Relaxed structures: Pm-3m SrTiO3(100) on R-3m NaHoS2(10-14)

2 cells of SrTiO3(100) on 1 of NaHoS2(10-14), with [010] along [1-210]; the film is strained by +2.1% and +0.8% in the plane and −0.6% along its normal. The learned potential PET-MAD placed the film on the substrate, for up to three pairs of terminations. DFT then relaxed up to 6 Å on each side of the interface, with the rest of the substrate held and the rest of the film rigid, and the same atoms of each slab alone.

The interface (7 Ho, 7 Na, 30 O, 14 S, 10 Sr and 10 Ti atoms), relaxed in r2SCAN+rVV10:
78
Lattice="3.9324 0 0 0 7.9703 0 0 0 50.4" pbc="T T F"
S 1.969 6.377 6.853
Na 0.003 4.295 6.981
Ho 0.002 0.184 7.145
S 1.967 2.114 7.061
S 0 0.345 9.79
Ho 1.966 2.267 9.792
Na 1.965 6.213 9.781
S 3.931 4.143 9.882
Na 0 0.209 12.631
S 1.966 2.31 12.556
Ho 0 4.194 12.631
S 1.966 6.079 12.706
Na 1.966 2.15 15.43
S 0 4.25 15.354
Ho 1.966 6.135 15.43
S 0 0.049 15.505
Ho 0 0.105 18.228
Na 0 4.09 18.228
S 1.966 6.191 18.153
S 1.966 1.989 18.304
S 0.001 0.147 20.927
Ho 1.967 2.068 21.011
Na 1.966 5.96 20.971
S 0 3.874 21.318
S 1.974 1.929 23.711
S 1.967 5.755 23.722
Na 3.929 7.825 23.77
Ho 3.915 3.898 24.37
O 1.977 3.821 26.011
Ti 1.89 1.928 26.139
O 0.012 2.014 26.123
O 0.007 5.685 26.109
Ti 1.912 5.998 26.101
O 1.945 7.827 26.242
O 1.98 1.885 28.047
Sr 3.893 3.941 28.061
O 1.975 5.77 28.052
Sr 3.889 7.92 28.054
O 0.001 1.85 29.983
Ti 1.928 1.954 29.992
O 1.96 3.833 30.009
O 0 5.85 29.985
Ti 1.928 5.933 29.973
O 1.959 7.824 29.958
O 1.958 1.876 31.916
Sr 3.924 3.869 31.916
O 1.958 5.861 31.916
Sr 3.924 7.854 31.916
Ti 1.958 1.876 33.855
O 3.924 1.876 33.855
O 1.958 3.869 33.855
Ti 1.958 5.861 33.855
O 3.924 5.861 33.855
O 1.958 7.854 33.855
O 1.958 1.876 35.794
Sr 3.924 3.869 35.794
O 1.958 5.861 35.794
Sr 3.924 7.854 35.794
Ti 1.958 1.876 37.732
O 3.924 1.876 37.732
O 1.958 3.869 37.732
Ti 1.958 5.861 37.732
O 3.924 5.861 37.732
O 1.958 7.854 37.732
Sr 3.93 3.87 39.603
Sr 3.93 7.856 39.603
O 1.955 1.873 39.651
O 1.955 5.859 39.651
O 3.923 1.876 41.601
O 1.962 3.866 41.606
O 3.923 5.861 41.601
O 1.962 7.851 41.606
Ti 1.972 1.885 41.652
Ti 1.972 5.87 41.652
Sr 0.006 3.877 43.299
Sr 0.006 7.862 43.299
O 1.951 1.871 43.532
O 1.951 5.856 43.532

The strained slab of Pm-3m SrTiO3(100) alone (30 O, 10 Sr and 10 Ti atoms), relaxed in r2SCAN+rVV10:
50
Lattice="3.9324 0 0 0 7.9703 0 0 0 30.72" pbc="T T F"
O 0.037 1.836 6.662
O 1.982 3.797 6.702
O 0.037 5.821 6.662
O 1.982 7.783 6.702
Ti 1.897 1.981 6.755
Ti 1.896 5.967 6.755
Sr 3.895 3.935 8.471
Sr 3.896 7.921 8.471
O 1.977 1.843 8.583
O 1.977 5.828 8.583
O 0.004 1.852 10.526
Ti 1.92 1.968 10.536
O 1.964 3.834 10.525
O 0.005 5.837 10.526
Ti 1.918 5.953 10.536
O 1.964 7.819 10.525
O 1.956 1.885 12.45
Sr 3.922 3.878 12.45
O 1.956 5.87 12.45
Sr 3.922 7.863 12.45
Ti 1.956 1.885 14.389
O 3.922 1.885 14.389
O 1.956 3.878 14.389
Ti 1.956 5.87 14.389
O 3.922 5.87 14.389
O 1.956 7.863 14.389
O 1.956 1.885 16.328
Sr 3.922 3.878 16.328
O 1.956 5.87 16.328
Sr 3.922 7.863 16.328
Ti 1.956 1.885 18.267
O 3.922 1.885 18.267
O 1.956 3.878 18.267
Ti 1.956 5.87 18.267
O 3.922 5.87 18.267
O 1.956 7.863 18.267
Sr 3.928 3.88 20.137
Sr 3.928 7.865 20.137
O 1.953 1.883 20.185
O 1.953 5.868 20.185
O 3.921 1.885 22.135
O 1.96 3.875 22.14
O 3.921 5.87 22.135
O 1.96 7.86 22.14
Ti 1.97 1.895 22.186
Ti 1.97 5.88 22.186
Sr 0.004 3.886 23.833
Sr 0.004 7.872 23.833
O 1.949 1.88 24.066
O 1.949 5.865 24.066

The interface (7 Ho, 7 Na, 30 O, 14 S, 10 Sr and 10 Ti atoms), relaxed in r2SCAN+rVV10:
78
Lattice="3.9324 0 0 0 7.9703 0 0 0 50.4" pbc="T T F"
S 1.969 6.377 6.721
Na 0.003 4.295 6.848
S 1.967 2.114 6.928
Ho 0.002 0.184 7.012
Na 1.965 6.213 9.648
S 0 0.345 9.657
Ho 1.966 2.267 9.659
S 3.931 4.143 9.749
S 1.966 2.31 12.423
Na 0 0.209 12.498
Ho 0 4.194 12.498
S 1.966 6.079 12.573
S 0 4.25 15.222
Na 1.966 2.15 15.297
Ho 1.966 6.135 15.297
S 0 0.049 15.372
S 1.966 6.191 18.021
Ho 0 0.105 18.096
Na 0 4.09 18.096
S 1.966 1.989 18.171
S 0 0.17 20.821
Ho 1.967 2.059 20.879
Na 1.967 6.01 20.874
S 0 3.906 21.025
S 1.967 2.093 23.629
S 1.967 5.857 23.669
Na 0 7.93 23.725
Ho 0.001 4.027 23.833
O 0.002 3.958 26.103
O 3.932 0.003 26.294
Sr 1.965 1.978 26.468
Sr 1.965 6.051 26.481
Ti 0.001 0.047 28.139
O 1.968 3.987 28.13
Ti 3.927 4.02 28.146
O 1.966 0.01 28.243
O 0 2.006 28.196
O 0 5.95 28.183
O 0.001 3.984 30.092
O 3.932 7.961 30.141
Sr 1.965 1.989 30.158
Sr 1.965 6.017 30.158
Ti 0 0.005 32.042
O 1.966 0.005 32.042
O 0 1.997 32.042
Ti 0 3.99 32.042
O 1.966 3.99 32.042
O 0 5.982 32.042
O 0 0.005 33.981
Sr 1.966 1.997 33.981
O 0 3.99 33.981
Sr 1.966 5.982 33.981
Ti 0 0.005 35.92
O 1.966 0.005 35.92
O 0 1.997 35.92
Ti 0 3.99 35.92
O 1.966 3.99 35.92
O 0 5.982 35.92
O 0 0.005 37.859
Sr 1.966 1.997 37.859
O 0 3.99 37.859
Sr 1.966 5.982 37.859
O 1.991 0.041 39.785
O 0.016 2.045 39.785
Ti 3.874 3.905 39.769
O 1.991 4.026 39.785
O 0.016 6.03 39.785
Ti 3.874 7.89 39.769
O 0.023 0.044 41.722
O 0.023 4.029 41.722
Sr 1.932 1.938 41.831
Sr 1.932 5.923 41.831
Ti 3.868 3.895 43.549
Ti 3.868 7.88 43.549
O 0.031 2.074 43.612
O 0.031 6.059 43.612
O 2.018 0.052 43.651
O 2.018 4.037 43.651

The strained slab of Pm-3m SrTiO3(100) alone (30 O, 10 Sr and 10 Ti atoms), relaxed in r2SCAN+rVV10:
50
Lattice="3.9324 0 0 0 7.9703 0 0 0 30.72" pbc="T T F"
O 0.002 0.033 6.651
O 0.005 4.02 6.652
Sr 1.967 1.956 6.885
Sr 1.968 5.944 6.885
Ti 0.001 3.953 8.536
Ti 0.008 7.937 8.538
O 1.967 0.004 8.584
O 0.002 2.009 8.582
O 1.97 3.989 8.585
O 0.002 5.995 8.584
O 0.002 0.02 10.528
O 0.005 4.004 10.528
Sr 1.968 1.985 10.582
Sr 1.969 5.968 10.582
Ti 0.004 0.009 12.453
O 1.971 0.009 12.453
O 0.004 2.002 12.453
Ti 0.004 3.994 12.453
O 1.971 3.994 12.453
O 0.004 5.987 12.453
O 0.004 0.009 14.392
Sr 1.971 2.002 14.392
O 0.004 3.994 14.392
Sr 1.971 5.987 14.392
Ti 0.004 0.009 16.331
O 1.971 0.009 16.331
O 0.004 2.002 16.331
Ti 0.004 3.994 16.331
O 1.971 3.994 16.331
O 0.004 5.987 16.331
O 0.004 0.009 18.27
Sr 1.971 2.002 18.27
O 0.004 3.994 18.27
Sr 1.971 5.987 18.27
O 1.996 0.045 20.195
O 0.02 2.049 20.195
Ti 3.879 3.909 20.18
O 1.996 4.031 20.195
O 0.02 6.034 20.195
Ti 3.879 7.895 20.18
O 0.028 0.049 22.132
O 0.028 4.034 22.132
Sr 1.936 1.943 22.242
Sr 1.936 5.928 22.242
O 0.036 2.079 24.023
Ti 3.872 3.9 23.959
O 0.036 6.064 24.023
Ti 3.872 7.885 23.959
O 2.022 0.056 24.062
O 2.022 4.041 24.062
